Relaxed structures from a DFT study of these cases:
- the reaction Zn(OiPr)* + F* + iPrOH(g) → Zn(OiPr)2* + HF(g) at a top Zn atom (originally bonded to 4 F and 1 O) on fluorinated wurtzite ZnO(10-10), with 11.9 F per nm²
- the reaction Zn(OiPr)2* → Zn vacancy + Zn(OiPr)2(g) at a top Zn atom (originally bonded to 4 F and 1 O) on fluorinated wurtzite ZnO(10-10), with 11.9 F per nm²
- the reaction Zn* + 2 F* → Zn vacancy + ZnF2(g) at a top Zn atom (originally bonded to 4 F and 1 O) on fluorinated wurtzite ZnO(10-10), with 11.9 F per nm²
- the reaction Zn* + 2 F* + 2 iPrOH(g) → Zn vacancy + Zn(OiPr)2(g) + 2 HF(g) at a top Zn atom (originally bonded to 4 F and 1 O) on fluorinated wurtzite ZnO(10-10), with 11.9 F per nm²
- a top Zn atom (originally bonded to 4 F and 1 O) carrying 1 OiPr (the surface has 1 F fewer) on fluorinated wurtzite ZnO(10-10), with 11.9 F per nm²
- a top Zn atom (originally bonded to 4 F and 1 O) carrying 2 OiPr (the surface has 2 F fewer) on fluorinated wurtzite ZnO(10-10), with 11.9 F per nm²

They can include metastable forms and reference structures, such as a clean host or a free molecule. Learned potentials proposed many of the starting structures, and made any amorphous part.

A slab (C6F30H14O50Zn64), relaxed in r2SCAN+rVV10 with the first 72 atoms held:
164
Lattice="12.232 0 0 -5.4269 10.9622 0 0 0 32.5" pbc="T T F"
F 7.604 2.604 6
F 3.189 5.344 6
F -1.225 8.085 6
F 6.592 10.825 6
F 5.708 0.108 6.566
F 1.293 2.848 6.566
F 9.11 5.589 6.566
F 4.696 8.329 6.566
Zn 0.763 1.065 7.164
Zn 8.58 3.806 7.164
Zn 4.166 6.546 7.164
Zn -0.249 9.287 7.164
Zn 6.806 1.475 7.353
Zn 2.391 4.216 7.353
Zn -2.023 6.957 7.353
Zn 5.794 9.697 7.353
O 2.419 0.333 7.753
O 10.237 3.073 7.753
O 5.822 5.814 7.753
O 1.407 8.554 7.753
F 8.484 0.379 7.923
F 4.069 3.119 7.923
F -0.345 5.86 7.923
F 7.472 8.6 7.923
O 11.643 0.29 8.563
Zn 10.093 1.431 8.645
O 7.228 3.031 8.563
Zn 5.678 4.171 8.645
O 2.813 5.771 8.563
Zn 1.264 6.912 8.645
O -1.601 8.512 8.563
Zn -3.151 9.652 8.645
Zn 3.641 1.34 8.679
Zn -0.774 4.081 8.679
Zn 7.043 6.822 8.679
Zn 2.629 9.562 8.679
F 5.519 0.695 8.988
F 1.105 3.436 8.988
F 8.922 6.176 8.988
F 4.507 8.917 8.988
Zn 12.2 0.006 10.413
Zn 7.785 2.747 10.413
Zn 3.371 5.487 10.413
Zn -1.044 8.228 10.413
O 9.46 1.704 10.505
O 5.045 4.444 10.505
O 0.63 7.185 10.505
O -3.784 9.925 10.505
O 3.331 1.725 10.573
O -1.083 4.466 10.573
O 6.734 7.206 10.573
O 2.319 9.947 10.573
Zn 6.114 0.017 10.766
Zn 1.699 2.757 10.766
Zn -2.716 5.498 10.766
Zn 5.102 8.238 10.766
Zn 9.171 0.023 11.44
Zn 10.832 2.724 11.447
Zn 4.756 2.763 11.44
Zn 0.342 5.504 11.44
Zn 6.417 5.465 11.447
Zn -4.073 8.244 11.44
Zn 2.002 8.205 11.447
Zn -2.412 10.946 11.447
O 0.27 1.677 11.48
O 6.446 1.766 11.519
O 8.087 4.417 11.48
O 2.031 4.507 11.519
O -2.384 7.247 11.519
O 3.673 7.158 11.48
O -0.742 9.898 11.48
O 5.433 9.988 11.519
O 2.484 0.288 13.342
O 8.662 0.388 13.305
Zn 0.8 1.316 13.341
O 10.292 3.033 13.33
O 4.248 3.131 13.309
O 5.893 5.785 13.349
O -0.163 5.876 13.306
Zn 4.205 6.811 13.347
O 1.462 8.511 13.346
O 7.658 8.598 13.316
Zn -0.221 9.545 13.348
Zn 6.983 1.403 13.371
Zn 8.614 4.08 13.355
Zn 2.577 4.159 13.373
Zn -1.845 6.892 13.38
Zn 5.986 9.629 13.374
Zn -0.492 4.11 14.012
Zn 2.895 9.598 14.042
Zn 3.909 1.382 14.054
Zn 7.347 6.841 14.076
O 5.544 0.339 14.209
O 1.145 3.074 14.186
O 8.983 5.811 14.245
O 4.539 8.57 14.202
O 11.678 0.335 14.338
O 7.246 3.076 14.311
O 2.841 5.828 14.33
Zn 9.999 1.371 14.408
Zn 5.578 4.117 14.42
Zn 1.153 6.849 14.445
O -1.567 8.555 14.352
Zn -3.246 9.589 14.427
F 3.299 2.025 15.842
F -1.051 4.688 15.813
F 6.731 7.542 15.844
F 2.307 10.28 15.821
Zn 1.41 2.716 16.082
Zn 4.842 8.205 16.089
Zn 0.426 10.922 16.101
Zn 0.07 0.098 16.205
O 9.436 1.679 16.25
Zn 7.879 2.803 16.161
Zn 9.357 5.411 16.159
Zn 3.446 5.555 16.187
Zn -0.918 8.279 16.208
O 4.99 4.397 16.265
O 0.607 7.118 16.302
O -3.814 9.901 16.272
F 6.269 1.741 16.874
F 1.852 4.476 16.861
F -2.545 7.224 16.902
F 5.281 9.968 16.884
O 7.989 4.484 16.968
O 0.189 1.759 17.068
O 3.665 7.199 17.07
O -0.79 9.943 17.068
Zn 9.044 0.122 17.442
Zn 4.601 2.836 17.458
Zn 8.009 8.321 17.452
Zn 10.765 2.554 17.62
Zn 6.355 5.199 17.601
Zn 0.187 5.585 17.578
Zn -2.453 10.668 17.64
Zn 1.997 7.901 17.693
F 2.539 9.719 18.248
F 3.504 1.485 18.283
O -1.162 4.376 18.292
F 6.925 6.949 18.278
F 9.857 1.244 18.797
F 5.478 3.936 18.806
F -3.404 9.437 18.817
O 1.07 6.709 18.902
H 3.554 5.655 19.232
H 2.335 4.371 19.368
H 8.775 5.273 19.396
H 8.899 3.52 19.641
C -1.443 4.559 19.711
C 9.295 4.491 19.95
C 2.762 5.246 19.865
H -1.089 5.565 19.965
C 1.708 6.307 20.127
H 3.11 7.946 20.178
H -1.062 2.522 20.317
H 0.385 3.548 20.282
C -0.68 3.527 20.519
H 3.224 4.909 20.795
H 0.926 5.892 20.775
C 2.303 7.532 20.793
H 1.547 8.305 20.936
H 9.081 4.619 21.013
H -0.796 3.715 21.589
H 2.727 7.274 21.765

A slab (C6F30H14O50Zn64), relaxed in r2SCAN+rVV10 with the first 72 atoms held:
164
Lattice="12.232 0 0 -5.4269 10.9622 0 0 0 32.5" pbc="T T F"
F 7.604 2.604 6
F 3.189 5.344 6
F -1.225 8.085 6
F 6.592 10.825 6
F 5.708 0.108 6.566
F 1.293 2.848 6.566
F 9.11 5.589 6.566
F 4.696 8.329 6.566
Zn 0.763 1.065 7.164
Zn 8.58 3.806 7.164
Zn 4.166 6.546 7.164
Zn -0.249 9.287 7.164
Zn 6.806 1.475 7.353
Zn 2.391 4.216 7.353
Zn -2.023 6.957 7.353
Zn 5.794 9.697 7.353
O 2.419 0.333 7.753
O 10.237 3.073 7.753
O 5.822 5.814 7.753
O 1.407 8.554 7.753
F 8.484 0.379 7.923
F 4.069 3.119 7.923
F -0.345 5.86 7.923
F 7.472 8.6 7.923
O 11.643 0.29 8.563
Zn 10.093 1.431 8.645
O 7.228 3.031 8.563
Zn 5.678 4.171 8.645
O 2.813 5.771 8.563
Zn 1.264 6.912 8.645
O -1.601 8.512 8.563
Zn -3.151 9.652 8.645
Zn 3.641 1.34 8.679
Zn -0.774 4.081 8.679
Zn 7.043 6.822 8.679
Zn 2.629 9.562 8.679
F 5.519 0.695 8.988
F 1.105 3.436 8.988
F 8.922 6.176 8.988
F 4.507 8.917 8.988
Zn 12.2 0.006 10.413
Zn 7.785 2.747 10.413
Zn 3.371 5.487 10.413
Zn -1.044 8.228 10.413
O 9.46 1.704 10.505
O 5.045 4.444 10.505
O 0.63 7.185 10.505
O -3.784 9.925 10.505
O 3.331 1.725 10.573
O -1.083 4.466 10.573
O 6.734 7.206 10.573
O 2.319 9.947 10.573
Zn 6.114 0.017 10.766
Zn 1.699 2.757 10.766
Zn -2.716 5.498 10.766
Zn 5.102 8.238 10.766
Zn 9.171 0.023 11.44
Zn 10.832 2.724 11.447
Zn 4.756 2.763 11.44
Zn 0.342 5.504 11.44
Zn 6.417 5.465 11.447
Zn -4.073 8.244 11.44
Zn 2.002 8.205 11.447
Zn -2.412 10.946 11.447
O 0.27 1.677 11.48
O 6.446 1.766 11.519
O 8.087 4.417 11.48
O 2.031 4.507 11.519
O -2.384 7.247 11.519
O 3.673 7.158 11.48
O -0.742 9.898 11.48
O 5.433 9.988 11.519
O 2.484 0.288 13.342
O 8.651 0.387 13.299
Zn 0.801 1.313 13.338
O 10.288 3.034 13.324
O 4.248 3.133 13.308
O -0.164 5.887 13.298
Zn 4.206 6.815 13.35
O 1.459 8.509 13.347
O 7.658 8.586 13.32
Zn -0.222 9.546 13.347
Zn 6.977 1.41 13.373
Zn 8.614 4.088 13.362
Zn 2.581 4.167 13.37
O 5.899 5.794 13.351
Zn -1.859 6.883 13.391
Zn 5.988 9.62 13.374
Zn -0.483 4.11 13.975
Zn 2.889 9.599 14.041
Zn 3.904 1.386 14.058
Zn 7.366 6.827 14.097
O 5.54 0.343 14.21
O 1.15 3.073 14.172
O 4.533 8.575 14.206
O 11.674 0.333 14.332
O 7.238 3.084 14.312
O 2.839 5.832 14.336
O 8.994 5.791 14.292
O -1.571 8.558 14.342
Zn 9.994 1.366 14.386
Zn 5.571 4.127 14.417
Zn -3.25 9.589 14.425
Zn 1.145 6.848 14.453
F 3.292 2.044 15.843
F -0.984 4.708 15.773
F 6.721 7.557 15.844
F 2.302 10.279 15.822
Zn 1.405 2.744 16.072
Zn 4.831 8.215 16.094
Zn 0.423 10.927 16.1
Zn 0.066 0.114 16.199
O 9.414 1.681 16.218
Zn 7.859 2.819 16.161
Zn 9.415 5.362 16.232
Zn 3.432 5.557 16.198
Zn -0.923 8.29 16.196
O 4.986 4.407 16.264
O 0.6 7.13 16.31
O -3.818 9.92 16.269
F -2.567 7.244 16.843
F 6.26 1.746 16.879
F 1.815 4.499 16.875
F 5.273 9.986 16.885
O 7.997 4.474 17.021
O 0.184 1.781 17.057
O 3.665 7.2 17.08
O -0.788 9.945 17.072
Zn 9.036 0.14 17.441
Zn 8.001 8.329 17.433
Zn 10.743 2.565 17.538
Zn 4.595 2.845 17.461
Zn 6.35 5.212 17.599
Zn 0.136 5.602 17.61
Zn -2.452 10.67 17.637
Zn 1.991 7.913 17.68
O -1.357 4.436 18.167
F 2.544 9.727 18.248
F 3.505 1.485 18.282
F 6.921 6.962 18.276
F 9.83 1.311 18.768
F 5.45 3.963 18.809
F -3.391 9.422 18.809
O 1.076 6.714 18.895
H -2.87 6.456 19.196
H 3.401 5.362 19.263
H 9.311 4.044 19.426
H 2.021 4.27 19.513
C -1.943 4.533 19.504
H -1.211 6.544 19.822
C 2.577 5.111 19.936
C -2.151 5.986 19.867
H 3.282 7.771 20.042
C 1.685 6.323 20.135
H -0.979 2.729 20.211
C -1.081 3.778 20.495
H -0.086 4.221 20.56
C 2.449 7.504 20.7
H 0.871 6.072 20.828
H 1.794 8.369 20.806
H 3.012 4.782 20.882
H -2.544 6.071 20.882
H -1.533 3.807 21.488
H 2.866 7.261 21.679

A slab (C6F30H14O50Zn64), relaxed in r2SCAN+rVV10 with the first 72 atoms held:
164
Lattice="12.232 0 0 -5.4269 10.9622 0 0 0 32.5" pbc="T T F"
F 7.604 2.604 6
F 3.189 5.344 6
F -1.225 8.085 6
F 6.592 10.825 6
F 5.708 0.108 6.566
F 1.293 2.848 6.566
F 9.11 5.589 6.566
F 4.696 8.329 6.566
Zn 0.763 1.065 7.164
Zn 8.58 3.806 7.164
Zn 4.166 6.546 7.164
Zn -0.249 9.287 7.164
Zn 6.806 1.475 7.353
Zn 2.391 4.216 7.353
Zn -2.023 6.957 7.353
Zn 5.794 9.697 7.353
O 2.419 0.333 7.753
O 10.237 3.073 7.753
O 5.822 5.814 7.753
O 1.407 8.554 7.753
F 8.484 0.379 7.923
F 4.069 3.119 7.923
F -0.345 5.86 7.923
F 7.472 8.6 7.923
O 11.643 0.29 8.563
Zn 10.093 1.431 8.645
O 7.228 3.031 8.563
Zn 5.678 4.171 8.645
O 2.813 5.771 8.563
Zn 1.264 6.912 8.645
O -1.601 8.512 8.563
Zn -3.151 9.652 8.645
Zn 3.641 1.34 8.679
Zn -0.774 4.081 8.679
Zn 7.043 6.822 8.679
Zn 2.629 9.562 8.679
F 5.519 0.695 8.988
F 1.105 3.436 8.988
F 8.922 6.176 8.988
F 4.507 8.917 8.988
Zn 12.2 0.006 10.413
Zn 7.785 2.747 10.413
Zn 3.371 5.487 10.413
Zn -1.044 8.228 10.413
O 9.46 1.704 10.505
O 5.045 4.444 10.505
O 0.63 7.185 10.505
O -3.784 9.925 10.505
O 3.331 1.725 10.573
O -1.083 4.466 10.573
O 6.734 7.206 10.573
O 2.319 9.947 10.573
Zn 6.114 0.017 10.766
Zn 1.699 2.757 10.766
Zn -2.716 5.498 10.766
Zn 5.102 8.238 10.766
Zn 9.171 0.023 11.44
Zn 10.832 2.724 11.447
Zn 4.756 2.763 11.44
Zn 0.342 5.504 11.44
Zn 6.417 5.465 11.447
Zn -4.073 8.244 11.44
Zn 2.002 8.205 11.447
Zn -2.412 10.946 11.447
O 0.27 1.677 11.48
O 6.446 1.766 11.519
O 8.087 4.417 11.48
O 2.031 4.507 11.519
O -2.384 7.247 11.519
O 3.673 7.158 11.48
O -0.742 9.898 11.48
O 5.433 9.988 11.519
O 2.484 0.29 13.345
O 8.662 0.387 13.307
Zn 0.801 1.322 13.345
O 10.288 3.03 13.328
O 4.249 3.127 13.308
O 5.895 5.787 13.347
O -0.172 5.874 13.299
Zn 4.206 6.811 13.347
O 1.462 8.513 13.342
O 7.659 8.6 13.318
Zn -0.223 9.547 13.35
Zn 6.982 1.405 13.372
Zn 8.614 4.081 13.357
Zn 2.58 4.155 13.369
Zn -1.851 6.892 13.384
Zn 5.987 9.633 13.375
Zn -0.496 4.109 14.008
Zn 2.897 9.596 14.042
Zn 3.908 1.382 14.06
Zn 7.346 6.842 14.075
O 5.545 0.34 14.215
O 1.145 3.081 14.192
O 4.541 8.569 14.2
O 11.679 0.337 14.341
O 7.244 3.077 14.313
O 2.844 5.822 14.327
O 8.979 5.81 14.252
Zn 9.998 1.371 14.411
Zn 5.576 4.119 14.417
Zn 1.156 6.841 14.422
O -1.566 8.556 14.355
Zn -3.245 9.59 14.431
F 3.292 2.04 15.844
F -1.071 4.672 15.804
F 6.735 7.544 15.845
F 2.315 10.269 15.827
Zn 1.412 2.752 16.095
Zn 4.846 8.205 16.088
Zn 0.434 10.924 16.104
Zn 0.085 0.106 16.206
Zn 7.868 2.813 16.166
Zn 9.343 5.404 16.17
Zn 3.428 5.557 16.192
Zn -0.9 8.267 16.203
O 9.426 1.687 16.252
O 4.977 4.402 16.253
O 0.617 7.095 16.271
O -3.804 9.901 16.282
F 6.263 1.746 16.882
F 1.843 4.496 16.926
F -2.532 7.217 16.903
F 5.291 9.971 16.875
O 7.961 4.494 16.979
O 0.19 1.772 17.058
O 3.658 7.205 17.062
O -0.759 9.922 17.079
Zn 9.063 0.126 17.443
Zn 4.589 2.843 17.453
Zn 8.02 8.315 17.453
Zn 10.766 2.563 17.602
Zn 6.322 5.216 17.601
Zn 0.143 5.619 17.583
Zn -2.427 10.647 17.641
Zn 2 7.921 17.673
F 3.528 1.461 18.278
O -1.213 4.399 18.267
F 6.926 6.957 18.281
F 2.553 9.736 18.26
F 9.916 1.223 18.793
F 5.391 3.992 18.807
F -3.352 9.399 18.823
O 1.014 6.788 18.868
H 8.663 4.958 19.429
H 9.041 3.249 19.722
C -1.469 4.552 19.692
H -1.26 5.602 19.928
C 9.304 4.277 19.987
H 0.317 9.127 19.957
H -1.028 7.986 20.092
H 0.514 3.854 20.2
H -0.743 2.603 20.259
C 0.938 7.091 20.269
H 2.709 8.325 20.311
C -0.526 3.655 20.469
C -0.038 8.234 20.481
H 3.018 6.592 20.558
H 0.576 6.191 20.78
C 2.331 7.41 20.779
H 9.108 4.407 21.053
H -0.641 3.81 21.543
H -0.137 8.476 21.541
H 2.319 7.573 21.858

A slab (C6F30H14O50Zn64), relaxed in r2SCAN+rVV10 with the first 72 atoms held:
164
Lattice="12.232 0 0 -5.4269 10.9622 0 0 0 32.5" pbc="T T F"
F 7.604 2.604 6
F 3.189 5.344 6
F -1.225 8.085 6
F 6.592 10.825 6
F 5.708 0.108 6.566
F 1.293 2.848 6.566
F 9.11 5.589 6.566
F 4.696 8.329 6.566
Zn 0.763 1.065 7.164
Zn 8.58 3.806 7.164
Zn 4.166 6.546 7.164
Zn -0.249 9.287 7.164
Zn 6.806 1.475 7.353
Zn 2.391 4.216 7.353
Zn -2.023 6.957 7.353
Zn 5.794 9.697 7.353
O 2.419 0.333 7.753
O 10.237 3.073 7.753
O 5.822 5.814 7.753
O 1.407 8.554 7.753
F 8.484 0.379 7.923
F 4.069 3.119 7.923
F -0.345 5.86 7.923
F 7.472 8.6 7.923
O 11.643 0.29 8.563
Zn 10.093 1.431 8.645
O 7.228 3.031 8.563
Zn 5.678 4.171 8.645
O 2.813 5.771 8.563
Zn 1.264 6.912 8.645
O -1.601 8.512 8.563
Zn -3.151 9.652 8.645
Zn 3.641 1.34 8.679
Zn -0.774 4.081 8.679
Zn 7.043 6.822 8.679
Zn 2.629 9.562 8.679
F 5.519 0.695 8.988
F 1.105 3.436 8.988
F 8.922 6.176 8.988
F 4.507 8.917 8.988
Zn 12.2 0.006 10.413
Zn 7.785 2.747 10.413
Zn 3.371 5.487 10.413
Zn -1.044 8.228 10.413
O 9.46 1.704 10.505
O 5.045 4.444 10.505
O 0.63 7.185 10.505
O -3.784 9.925 10.505
O 3.331 1.725 10.573
O -1.083 4.466 10.573
O 6.734 7.206 10.573
O 2.319 9.947 10.573
Zn 6.114 0.017 10.766
Zn 1.699 2.757 10.766
Zn -2.716 5.498 10.766
Zn 5.102 8.238 10.766
Zn 9.171 0.023 11.44
Zn 10.832 2.724 11.447
Zn 4.756 2.763 11.44
Zn 0.342 5.504 11.44
Zn 6.417 5.465 11.447
Zn -4.073 8.244 11.44
Zn 2.002 8.205 11.447
Zn -2.412 10.946 11.447
O 0.27 1.677 11.48
O 6.446 1.766 11.519
O 8.087 4.417 11.48
O 2.031 4.507 11.519
O -2.384 7.247 11.519
O 3.673 7.158 11.48
O -0.742 9.898 11.48
O 5.433 9.988 11.519
O 2.485 0.286 13.343
O 8.661 0.388 13.305
Zn 0.801 1.312 13.338
O 10.294 3.028 13.328
O 4.246 3.13 13.308
Zn 8.617 4.07 13.35
O 5.893 5.789 13.348
O -0.16 5.88 13.311
Zn 4.2 6.812 13.347
O 7.664 8.598 13.318
Zn -0.218 9.544 13.347
Zn 6.983 1.403 13.373
Zn 2.575 4.16 13.37
Zn -1.846 6.889 13.382
O 1.461 8.502 13.357
Zn 5.996 9.637 13.37
Zn -0.491 4.109 14.006
Zn 2.893 9.597 14.04
Zn 3.908 1.381 14.055
Zn 7.357 6.836 14.067
O 5.545 0.34 14.212
O 1.146 3.07 14.178
O 8.985 5.796 14.246
O 4.544 8.578 14.181
O 11.679 0.339 14.343
O 7.251 3.075 14.32
O 2.833 5.828 14.326
O -1.566 8.556 14.348
Zn 9.996 1.371 14.413
Zn 5.583 4.114 14.407
Zn -3.245 9.59 14.436
Zn 1.143 6.844 14.48
F 3.294 2.02 15.843
F -1.033 4.673 15.807
F 6.751 7.541 15.836
F 2.309 10.285 15.824
Zn 1.402 2.717 16.071
Zn 4.871 8.219 16.06
Zn 0.424 10.923 16.103
Zn 0.067 0.124 16.214
Zn 7.873 2.806 16.173
Zn 9.369 5.376 16.154
Zn 3.459 5.543 16.172
Zn -0.92 8.273 16.202
O 9.43 1.679 16.252
O 5.005 4.388 16.254
O -3.82 9.922 16.279
O 0.597 7.109 16.353
F -2.585 7.234 16.815
F 6.263 1.742 16.887
F 1.864 4.46 16.856
F 5.289 9.973 16.882
O 8.009 4.472 17.022
O 3.693 7.201 17.014
O 0.179 1.785 17.081
O -0.783 9.933 17.071
Zn 9.042 0.111 17.435
Zn 8.003 8.324 17.441
Zn 4.591 2.839 17.455
Zn 10.754 2.568 17.639
Zn 6.351 5.205 17.597
Zn -2.446 10.663 17.638
Zn 0.215 5.558 17.671
Zn 2.03 7.879 17.68
F 2.554 9.688 18.247
F 3.514 1.476 18.286
O -1.238 4.408 18.297
F 6.927 6.951 18.277
F 9.856 1.228 18.787
F 5.399 3.993 18.809
H 3.212 5.47 18.845
F -3.362 9.396 18.812
O 1.403 6.496 18.898
H -1.853 6.899 19.028
H 9.164 4.711 19.164
C -2.02 4.783 19.477
C 2.477 5.82 19.585
H 1.416 3.932 19.654
C -1.714 6.213 19.869
H 3.567 7.654 19.931
H -0.692 6.314 20.239
H 10.218 2.79 20.332
C 1.945 4.613 20.328
C 3.172 6.808 20.499
C -1.766 3.814 20.613
H -2.398 6.539 20.655
H 2.77 4.056 20.776
H -0.722 3.851 20.926
H 4.01 6.329 21.008
H 1.262 4.923 21.121
H 2.472 7.188 21.247
H 9.841 4.08 21.468
